Relaxed structures: amorphous Si0.5Zr0.5O1.45N0.36 on 4H-SiC

The learned potential PET-MAD made the insulator by melting and quenching. DFT then relaxed each cell, the stacks only partly.

A periodic stack with two interfaces, and hydrogen caps where the channel is cut (C120H24N16O64Si139Zr19), relaxed in r2SCAN:
382
Lattice="9.2284 5.328 0 -9.2284 5.328 0 0 0 45.3483" pbc="T T T"
Si -4.624 2.677 0.009
Si -1.519 2.679 0.035
Si 1.521 2.681 0.033
Si 4.563 2.667 0.042
Si -0.04 5.349 -0.001
Si 1.554 8.024 0.056
C -4.64 4.466 0.548
C -0.016 7.133 0.546
C -3.085 1.79 0.608
C 7.665 4.438 0.626
C 1.514 4.48 0.574
C 4.572 4.463 0.615
C -3.088 7.107 0.589
C 1.505 9.784 0.612
C -0.002 1.794 0.659
C 3.044 1.777 0.677
C -1.552 4.463 0.663
C 3.071 7.128 0.669
Si -3.078 1.776 2.506
Si 0.002 1.775 2.523
Si -7.696 4.446 2.504
Si -4.62 4.448 2.484
Si -1.54 4.442 2.529
Si 1.535 4.446 2.501
Si 4.604 4.446 2.506
Si -6.159 7.097 2.527
Si -3.076 7.103 2.499
Si -0.006 7.112 2.496
Si 3.078 7.106 2.535
Si -1.542 9.764 2.503
C -1.538 0.888 3.142
C 1.538 0.888 3.142
C -6.152 3.552 3.142
C -3.076 3.552 3.142
C 0 3.552 3.142
C 3.076 3.552 3.142
C 6.152 3.552 3.142
C -4.614 6.216 3.142
C -1.538 6.216 3.142
C 1.538 6.216 3.142
C 4.614 6.216 3.142
C 0 8.88 3.142
Si -1.538 0.888 5.036
Si 1.538 0.888 5.036
Si -6.152 3.552 5.036
Si -3.076 3.552 5.036
Si 0 3.552 5.036
Si 3.076 3.552 5.036
Si 6.152 3.552 5.036
Si -4.614 6.216 5.036
Si -1.538 6.216 5.036
Si 1.538 6.216 5.036
Si 4.614 6.216 5.036
Si 0 8.88 5.036
C -3.076 1.776 5.666
C 0 1.776 5.666
C 3.076 1.776 5.666
C -7.69 4.44 5.666
C -4.614 4.44 5.666
C -1.538 4.44 5.666
C 1.538 4.44 5.666
C 4.614 4.44 5.666
C 7.69 4.44 5.666
C -3.076 7.104 5.666
C 0 7.104 5.666
C 3.076 7.104 5.666
Si -3.076 1.776 7.554
Si 0 1.776 7.554
Si 3.076 1.776 7.554
Si -7.69 4.44 7.554
Si -4.614 4.44 7.554
Si -1.538 4.44 7.554
Si 1.538 4.44 7.554
Si 4.614 4.44 7.554
Si 7.69 4.44 7.554
Si -3.076 7.104 7.554
Si 0 7.104 7.554
Si 3.076 7.104 7.554
C 0 0 8.178
C -4.614 2.664 8.178
C -1.538 2.664 8.178
C 1.538 2.664 8.178
C 4.614 2.664 8.178
C -6.152 5.328 8.178
C -3.076 5.328 8.178
C 0 5.328 8.178
C 3.076 5.328 8.178
C 6.152 5.328 8.178
C -1.538 7.992 8.178
C 1.538 7.992 8.178
Si 0 0 10.071
Si -4.614 2.664 10.071
Si -1.538 2.664 10.071
Si 1.538 2.664 10.071
Si 4.614 2.664 10.071
Si -6.152 5.328 10.071
Si -3.076 5.328 10.071
Si 0 5.328 10.071
Si 3.076 5.328 10.071
Si 6.152 5.328 10.071
Si -1.538 7.992 10.071
Si 1.538 7.992 10.071
C -3.076 1.776 10.702
C 0 1.776 10.702
C 3.076 1.776 10.702
C -7.69 4.44 10.702
C -4.614 4.44 10.702
C -1.538 4.44 10.702
C 1.538 4.44 10.702
C 4.614 4.44 10.702
C 7.69 4.44 10.702
C -3.076 7.104 10.702
C 0 7.104 10.702
C 3.076 7.104 10.702
H -3.076 1.776 11.772
H 0 1.776 11.772
H 3.076 1.776 11.772
H -7.69 4.44 11.772
H -4.614 4.44 11.772
H -1.538 4.44 11.772
H 1.538 4.44 11.772
H 4.614 4.44 11.772
H 7.69 4.44 11.772
H -3.076 7.104 11.772
H 0 7.104 11.772
H 3.076 7.104 11.772
H -3.076 1.776 15.632
H 0 1.776 15.632
H 3.076 1.776 15.632
H -7.69 4.44 15.632
H -4.614 4.44 15.632
H -1.538 4.44 15.632
H 1.538 4.44 15.632
H 4.614 4.44 15.632
H 7.69 4.44 15.632
H -3.076 7.104 15.632
H 0 7.104 15.632
H 3.076 7.104 15.632
C -3.076 1.776 16.702
C 0 1.776 16.702
C 3.076 1.776 16.702
C -7.69 4.44 16.702
C -4.614 4.44 16.702
C -1.538 4.44 16.702
C 1.538 4.44 16.702
C 4.614 4.44 16.702
C 7.69 4.44 16.702
C -3.076 7.104 16.702
C 0 7.104 16.702
C 3.076 7.104 16.702
Si 0 0 17.333
Si -4.614 2.664 17.333
Si -1.538 2.664 17.333
Si 1.538 2.664 17.333
Si 4.614 2.664 17.333
Si -6.152 5.328 17.333
Si -3.076 5.328 17.333
Si 0 5.328 17.333
Si 3.076 5.328 17.333
Si 6.152 5.328 17.333
Si -1.538 7.992 17.333
Si 1.538 7.992 17.333
C 0 0 19.227
C -4.614 2.664 19.227
C -1.538 2.664 19.227
C 1.538 2.664 19.227
C 4.614 2.664 19.227
C -6.152 5.328 19.227
C -3.076 5.328 19.227
C 0 5.328 19.227
C 3.076 5.328 19.227
C 6.152 5.328 19.227
C -1.538 7.992 19.227
C 1.538 7.992 19.227
Si -3.076 1.776 19.85
Si 0 1.776 19.85
Si 3.076 1.776 19.85
Si -7.69 4.44 19.85
Si -4.614 4.44 19.85
Si -1.538 4.44 19.85
Si 1.538 4.44 19.85
Si 4.614 4.44 19.85
Si 7.69 4.44 19.85
Si -3.076 7.104 19.85
Si 0 7.104 19.85
Si 3.076 7.104 19.85
C -3.076 1.776 21.738
C 0 1.776 21.738
C 3.076 1.776 21.738
C -7.69 4.44 21.738
C -4.614 4.44 21.738
C -1.538 4.44 21.738
C 1.538 4.44 21.738
C 4.614 4.44 21.738
C 7.69 4.44 21.738
C -3.076 7.104 21.738
C 0 7.104 21.738
C 3.076 7.104 21.738
Si -1.538 0.888 22.369
Si 1.538 0.888 22.369
Si -6.152 3.552 22.369
Si -3.076 3.552 22.369
Si 0 3.552 22.369
Si 3.076 3.552 22.369
Si 6.152 3.552 22.369
Si -4.614 6.216 22.369
Si -1.538 6.216 22.369
Si 1.538 6.216 22.369
Si 4.614 6.216 22.369
Si 0 8.88 22.369
C -1.538 0.888 24.262
C 1.538 0.888 24.262
C -6.152 3.552 24.262
C -3.076 3.552 24.262
C 0 3.552 24.262
C 3.076 3.552 24.262
C 6.152 3.552 24.262
C -4.614 6.216 24.262
C -1.538 6.216 24.262
C 1.538 6.216 24.262
C 4.614 6.216 24.262
C 0 8.88 24.262
Si -0.01 1.779 24.913
Si -4.609 4.434 24.891
Si -1.534 4.437 24.901
Si 1.54 4.438 24.905
Si 4.615 4.435 24.866
Si -6.153 7.099 24.916
Si -3.075 7.104 24.859
Si 0.007 7.093 24.899
Si 3.078 7.098 24.889
Si 6.159 7.099 24.887
Si -1.529 9.768 24.896
Si 1.543 9.762 24.907
C 4.638 4.418 26.721
C -3.062 7.102 26.718
C -0.025 1.779 26.82
C -4.582 4.412 26.791
C -1.53 4.436 26.803
C 1.557 4.423 26.793
C -6.146 7.073 26.85
C 0.024 7.07 26.799
C 3.091 7.081 26.773
C 6.171 7.075 26.777
C 1.562 9.743 26.816
C -1.495 9.758 26.806
Si -3.057 5.346 27.349
Si 1.526 2.652 27.448
Si -9.186 5.332 27.434
Si -6.116 5.274 27.442
Si 3.113 5.29 27.393
Si 6.175 5.298 27.37
Si 1.556 7.949 27.419
Si 4.637 7.942 27.383
Si -4.589 7.988 27.371
Si -1.502 7.967 27.351
Si -1.585 2.675 27.463
Si 0.025 5.29 27.476
O 6.065 5.206 29.01
O -3.081 5.596 29.019
O -1.604 7.813 28.988
O 4.681 7.861 29.025
O 1.374 2.657 29.061
O -1.791 2.837 29.141
O -5.998 5.106 29.065
O 0.036 5.133 29.102
N 3.339 5.231 29.109
O -9.07 5.384 29.052
O 1.614 7.797 29.063
N -4.33 8.105 29.118
Si -2.959 7.165 29.582
Si 4.748 4.433 29.651
Zr 0.068 3.478 30.333
Zr 2.816 6.873 30.292
Zr -3.345 3.242 30.596
Si -8.82 5.484 30.647
Si -5.975 4.823 30.659
O -5.618 3.274 31.057
O -0.259 9.395 31.141
O 4.796 4.685 31.248
O -2.841 7.185 31.21
O -0.16 1.544 31.284
O -4.491 5.297 31.252
N -7.274 5.546 31.36
O -1.775 4.251 31.616
O 5.845 6.952 31.678
N 1.295 3.785 31.9
Si -4.136 6.678 32.074
O 3.844 2.283 32.183
O 2.272 6.296 32.15
Si 5.677 5.477 32.374
Si -0.874 9.085 32.576
Zr 1.886 1.909 32.71
O 6.973 4.559 32.656
Si 1.716 5.003 32.973
O -0.861 7.548 33.087
Zr -1.475 5.459 33.231
O -3.496 6.216 33.515
O 4.864 5.436 33.767
O 0.126 9.689 33.757
N 0.414 5.462 34.006
O -2.115 1.624 34.086
O -4.445 3.145 34.075
O 2.702 4.168 34.076
O 0.527 2.267 34.299
O -6.386 6.384 34.384
Si -2.922 2.834 34.711
Si 4.151 4.437 34.821
Zr 0.569 7.876 34.919
N -1.943 4.237 34.976
Zr -0.683 0.541 35.065
O 4.93 3.047 35.223
Zr -4.708 6.267 35.253
Zr 0.155 3.833 35.489
Si 4.022 8.295 35.571
O 7.093 4.739 35.692
N 2.577 7.414 35.733
O -0.898 7.342 35.952
O -3.672 2.467 36.203
O -5.112 4.47 36.216
O 3.909 5.151 36.248
O 0.596 9.751 36.26
O -0.702 2.055 36.541
O 1.293 5.038 36.59
Zr -2.511 8.412 36.689
Si 2.605 5.987 36.782
N -3.476 6.367 37.1
Zr -3.122 4.297 37.484
Si 0.396 9.768 37.896
Si -0.843 1.822 38.194
O -1.076 9.078 38.185
O 0.338 0.674 38.404
O 5.656 3.449 38.391
O 2.698 6.333 38.353
O 7.01 6.386 38.578
N -0.859 3.418 38.737
O 1.468 8.847 38.671
O -4.319 3.478 38.767
O -5.799 6.852 39.071
O -2.396 5.354 39.229
Zr -3.801 6.931 39.202
Zr 6.8 4.72 39.659
Si -1.015 4.68 39.8
Zr 1.68 7.25 39.804
O 0.088 5.888 39.995
Si -6.154 6.23 40.512
Zr -4.404 3.346 40.724
O -7.444 5.348 40.779
O -4.738 5.408 40.816
N -2.588 7.774 40.87
O 5.319 4.889 40.962
O 8.172 5.156 41.095
O -2.852 2.421 41.311
N 3.13 7.549 41.345
O 0.421 8.095 41.378
O 3.027 2.171 41.541
O -1.403 4.695 41.496
Zr -1.089 6.964 41.857
Zr 1.081 9.835 42.424
Zr 5.665 3.624 42.457
Zr 7.396 6.368 42.513
Si 3.112 7.211 43.005
Si 2.965 1.858 43.142
Si -1.525 4.33 43.109
N -6.447 5.524 43.547
N 6.122 5.254 43.635
N 9.041 5.434 43.63
O -1.703 7.976 43.592
N 4.397 2.592 43.697
O 1.678 2.69 43.749
N -1.426 2.793 43.677
O -2.845 5.176 43.652
O -0.285 5.336 43.661
O 2.987 5.702 43.66
O 4.419 7.93 43.7
O 1.777 8.044 43.705
Si -0.05 0.037 45.319
Si -3.08 5.327 45.32
Si 6.129 5.323 45.332
Si -6.221 5.358 45.257
Si 3.054 5.384 45.317
Si -1.582 8.022 45.278

A periodic stack with two interfaces, and hydrogen caps where the channel is cut (C120H24N16O64Si139Zr19), relaxed in r2SCAN:
382
Lattice="9.2284 5.328 0 -9.2284 5.328 0 0 0 46.0435" pbc="T T T"
Si -3.052 5.319 0.019
Si 3.056 5.349 0
Si 9.171 5.305 0.025
Si -4.65 7.964 0.033
Si -1.54 7.972 0.042
Si 1.55 7.979 0.026
Si 4.604 7.962 0.011
Si 0.006 5.289 0.052
C 6.15 7.044 0.538
C -0.014 1.769 0.6
C -4.6 4.423 0.602
C 1.54 4.407 0.602
C 4.576 4.41 0.645
C 7.644 4.428 0.628
C -6.179 7.06 0.603
C -3.096 7.084 0.63
C 0.011 7.069 0.615
C 1.5 9.757 0.648
C -1.539 4.418 0.674
C 3.073 7.102 0.693
Si -0.001 1.777 2.505
Si -4.612 4.437 2.507
Si -1.538 4.436 2.536
Si 1.543 4.432 2.509
Si 4.612 4.438 2.513
Si 7.675 4.443 2.511
Si -6.16 7.094 2.506
Si -3.081 7.099 2.516
Si 0.007 7.097 2.515
Si 3.076 7.103 2.534
Si 6.152 7.085 2.482
Si 1.531 9.766 2.518
C -1.538 0.888 3.142
C 1.538 0.888 3.142
C -6.152 3.552 3.142
C -3.076 3.552 3.142
C 0 3.552 3.142
C 3.076 3.552 3.142
C 6.152 3.552 3.142
C -4.614 6.216 3.142
C -1.538 6.216 3.142
C 1.538 6.216 3.142
C 4.614 6.216 3.142
C 0 8.88 3.142
Si -1.538 0.888 5.036
Si 1.538 0.888 5.036
Si -6.152 3.552 5.036
Si -3.076 3.552 5.036
Si 0 3.552 5.036
Si 3.076 3.552 5.036
Si 6.152 3.552 5.036
Si -4.614 6.216 5.036
Si -1.538 6.216 5.036
Si 1.538 6.216 5.036
Si 4.614 6.216 5.036
Si 0 8.88 5.036
C -3.076 1.776 5.666
C 0 1.776 5.666
C 3.076 1.776 5.666
C -7.69 4.44 5.666
C -4.614 4.44 5.666
C -1.538 4.44 5.666
C 1.538 4.44 5.666
C 4.614 4.44 5.666
C 7.69 4.44 5.666
C -3.076 7.104 5.666
C 0 7.104 5.666
C 3.076 7.104 5.666
Si -3.076 1.776 7.554
Si 0 1.776 7.554
Si 3.076 1.776 7.554
Si -7.69 4.44 7.554
Si -4.614 4.44 7.554
Si -1.538 4.44 7.554
Si 1.538 4.44 7.554
Si 4.614 4.44 7.554
Si 7.69 4.44 7.554
Si -3.076 7.104 7.554
Si 0 7.104 7.554
Si 3.076 7.104 7.554
C 0 0 8.178
C -4.614 2.664 8.178
C -1.538 2.664 8.178
C 1.538 2.664 8.178
C 4.614 2.664 8.178
C -6.152 5.328 8.178
C -3.076 5.328 8.178
C 0 5.328 8.178
C 3.076 5.328 8.178
C 6.152 5.328 8.178
C -1.538 7.992 8.178
C 1.538 7.992 8.178
Si 0 0 10.071
Si -4.614 2.664 10.071
Si -1.538 2.664 10.071
Si 1.538 2.664 10.071
Si 4.614 2.664 10.071
Si -6.152 5.328 10.071
Si -3.076 5.328 10.071
Si 0 5.328 10.071
Si 3.076 5.328 10.071
Si 6.152 5.328 10.071
Si -1.538 7.992 10.071
Si 1.538 7.992 10.071
C -3.076 1.776 10.702
C 0 1.776 10.702
C 3.076 1.776 10.702
C -7.69 4.44 10.702
C -4.614 4.44 10.702
C -1.538 4.44 10.702
C 1.538 4.44 10.702
C 4.614 4.44 10.702
C 7.69 4.44 10.702
C -3.076 7.104 10.702
C 0 7.104 10.702
C 3.076 7.104 10.702
H -3.076 1.776 11.772
H 0 1.776 11.772
H 3.076 1.776 11.772
H -7.69 4.44 11.772
H -4.614 4.44 11.772
H -1.538 4.44 11.772
H 1.538 4.44 11.772
H 4.614 4.44 11.772
H 7.69 4.44 11.772
H -3.076 7.104 11.772
H 0 7.104 11.772
H 3.076 7.104 11.772
H -3.076 1.776 15.632
H 0 1.776 15.632
H 3.076 1.776 15.632
H -7.69 4.44 15.632
H -4.614 4.44 15.632
H -1.538 4.44 15.632
H 1.538 4.44 15.632
H 4.614 4.44 15.632
H 7.69 4.44 15.632
H -3.076 7.104 15.632
H 0 7.104 15.632
H 3.076 7.104 15.632
C -3.076 1.776 16.702
C 0 1.776 16.702
C 3.076 1.776 16.702
C -7.69 4.44 16.702
C -4.614 4.44 16.702
C -1.538 4.44 16.702
C 1.538 4.44 16.702
C 4.614 4.44 16.702
C 7.69 4.44 16.702
C -3.076 7.104 16.702
C 0 7.104 16.702
C 3.076 7.104 16.702
Si 0 0 17.333
Si -4.614 2.664 17.333
Si -1.538 2.664 17.333
Si 1.538 2.664 17.333
Si 4.614 2.664 17.333
Si -6.152 5.328 17.333
Si -3.076 5.328 17.333
Si 0 5.328 17.333
Si 3.076 5.328 17.333
Si 6.152 5.328 17.333
Si -1.538 7.992 17.333
Si 1.538 7.992 17.333
C 0 0 19.227
C -4.614 2.664 19.227
C -1.538 2.664 19.227
C 1.538 2.664 19.227
C 4.614 2.664 19.227
C -6.152 5.328 19.227
C -3.076 5.328 19.227
C 0 5.328 19.227
C 3.076 5.328 19.227
C 6.152 5.328 19.227
C -1.538 7.992 19.227
C 1.538 7.992 19.227
Si -3.076 1.776 19.85
Si 0 1.776 19.85
Si 3.076 1.776 19.85
Si -7.69 4.44 19.85
Si -4.614 4.44 19.85
Si -1.538 4.44 19.85
Si 1.538 4.44 19.85
Si 4.614 4.44 19.85
Si 7.69 4.44 19.85
Si -3.076 7.104 19.85
Si 0 7.104 19.85
Si 3.076 7.104 19.85
C -3.076 1.776 21.738
C 0 1.776 21.738
C 3.076 1.776 21.738
C -7.69 4.44 21.738
C -4.614 4.44 21.738
C -1.538 4.44 21.738
C 1.538 4.44 21.738
C 4.614 4.44 21.738
C 7.69 4.44 21.738
C -3.076 7.104 21.738
C 0 7.104 21.738
C 3.076 7.104 21.738
Si -1.538 0.888 22.369
Si 1.538 0.888 22.369
Si -6.152 3.552 22.369
Si -3.076 3.552 22.369
Si 0 3.552 22.369
Si 3.076 3.552 22.369
Si 6.152 3.552 22.369
Si -4.614 6.216 22.369
Si -1.538 6.216 22.369
Si 1.538 6.216 22.369
Si 4.614 6.216 22.369
Si 0 8.88 22.369
C -1.538 0.888 24.262
C 1.538 0.888 24.262
C -6.152 3.552 24.262
C -3.076 3.552 24.262
C 0 3.552 24.262
C 3.076 3.552 24.262
C 6.152 3.552 24.262
C -4.614 6.216 24.262
C -1.538 6.216 24.262
C 1.538 6.216 24.262
C 4.614 6.216 24.262
C 0 8.88 24.262
Si -3.07 1.778 24.909
Si -0.01 1.783 24.899
Si 3.073 1.778 24.853
Si -1.537 4.449 24.919
Si 1.539 4.439 24.898
Si 7.69 4.449 24.911
Si -4.602 4.453 24.888
Si 4.62 4.451 24.892
Si -3.073 7.106 24.87
Si 0.002 7.097 24.884
Si 3.081 7.1 24.884
Si 1.536 9.764 24.872
C 3.071 1.787 26.705
C -7.683 4.438 26.741
C -3.067 7.146 26.736
C -3.063 1.814 26.812
C -0.022 1.809 26.801
C 1.548 4.444 26.805
C -4.577 4.497 26.795
C -1.531 4.488 26.847
C 4.633 4.472 26.777
C 7.702 4.472 26.842
C 0.009 7.098 26.76
C 3.092 7.109 26.765
Si 4.6 2.678 27.299
Si -6.142 5.342 27.316
Si 0.029 0.017 27.395
Si -4.622 2.715 27.356
Si 1.55 2.661 27.368
Si 3.091 5.328 27.412
Si -1.511 8.004 27.353
Si 1.543 7.986 27.359
Si -1.549 2.725 27.478
Si 0.034 5.342 27.468
Si -3.052 5.429 27.457
Si 6.156 5.376 27.512
O 4.536 2.656 28.922
O -6.28 5.43 28.947
O 1.574 2.411 29.019
O -4.64 2.86 28.982
O -8.946 5.448 29.036
O 1.541 7.838 28.968
O -1.497 7.902 28.983
O 3.079 5.245 29.069
O 0.137 5.285 29.128
O -2.94 5.716 29.122
O -1.666 2.871 29.159
N 6.051 5.493 29.243
Si -7.578 6.181 29.544
Si -2.347 7 30.016
Zr 4.76 4.167 30.146
Zr -3.415 2.055 30.22
Zr 1.876 6.551 30.405
Zr -0.845 4.287 30.774
O -3.097 8.078 30.98
O -7.401 6.155 31.132
O 3.992 6.606 31.099
O -1.499 6.25 31.199
O 0.958 5.223 31.713
O 1.616 8.073 31.683
N -2.797 3.395 31.769
N -0.214 2.741 31.931
N 3.877 4.237 32.099
Si 1.005 1.664 32.262
Si 4.306 5.833 32.54
O 5.941 5.991 32.568
O 0.077 0.445 32.876
O 2.178 2.37 33.126
Zr -2.326 7.198 33.143
O -4.309 7.282 33.121
Zr 1.028 9.268 33.081
Zr -1.692 1.84 33.196
Si 3.72 2.969 33.209
Si -3.394 4.167 33.174
O -4.888 4.682 33.512
O -2.289 5.286 33.508
O 3.257 6.343 33.646
O -0.712 8.55 33.631
Zr 1.631 5.101 33.706
O -3.237 2.958 34.317
O -7.155 4.74 34.541
O 0.443 6.152 34.522
O 3.523 3.692 34.677
O -0.917 2.032 34.953
Si -5.616 4.977 34.994
O -2.463 7.462 35.149
N -5.201 6.442 35.737
Zr -0.836 8.529 35.824
Si -3.549 3.164 35.999
O -5.177 3.652 35.984
O 7.839 5.05 36.047
Si 3.571 2.728 36.069
Si -1.372 1.336 36.388
O -2.832 4.573 36.391
O 1.026 8.341 36.381
O 2.047 2.937 36.561
N -3.007 1.76 36.746
Zr -3.301 6.425 36.899
O 4.747 3.411 36.992
O 3.536 6.483 37.316
O -0.152 1.701 37.369
O -1.511 7.551 37.541
Zr 2.369 7.917 37.739
Si 1.142 2.551 37.874
Zr 5.161 5.351 37.88
O 0.589 3.983 38.475
O -4.368 6.102 38.466
O 6.882 5.214 38.79
O 0.907 6.912 38.955
Si -0.708 7.547 38.992
N 2.07 1.805 39.074
O -6.447 3.806 39.326
O 4.198 5.278 39.641
N -0.289 9.029 39.648
Zr -5.703 5.674 39.824
N -1.4 6.22 39.825
Si 8.005 5.156 40.017
Zr 0.332 5.006 40.095
N -0.403 1.231 40.34
Si 1.07 1.863 40.474
Si 3.68 5.408 41.141
Zr 1.23 8.171 41.078
O -4.227 5.76 41.169
O 0.938 3.352 41.291
N 1.958 5.848 41.315
O 7.176 4.813 41.398
O -6.97 6.489 41.48
Zr -2.433 6.365 41.571
O 4.548 6.465 42.056
O -0.432 7.538 42.055
O 2.928 8.681 42.138
N 3.758 3.999 42.177
O -1.404 4.692 42.235
O 0.662 9.829 42.213
O -3.058 8.099 42.49
Zr -1.177 9.278 42.924
Zr 1.889 4.417 42.969
Si 5.021 3.604 43.259
Zr -7.697 5.993 43.258
Si 4.515 6.272 43.666
Si 3.088 8.751 43.722
Si -1.484 4.419 43.807
N 5.771 5.084 44.137
O 1.531 2.582 44.313
N -6.22 5.061 44.311
N 3.075 5.483 44.34
N 4.479 7.882 44.325
O 4.481 2.636 44.45
O -1.527 2.896 44.383
O -0.052 5.066 44.412
O -2.759 5.254 44.417
O 9.076 5.374 44.422
O 1.733 8.064 44.441
O -1.502 8.045 44.513
Si 6.081 5.224 45.932
Si 1.531 2.633 46.002
Si -1.549 2.653 46.035
Si -6.167 5.273 46.033
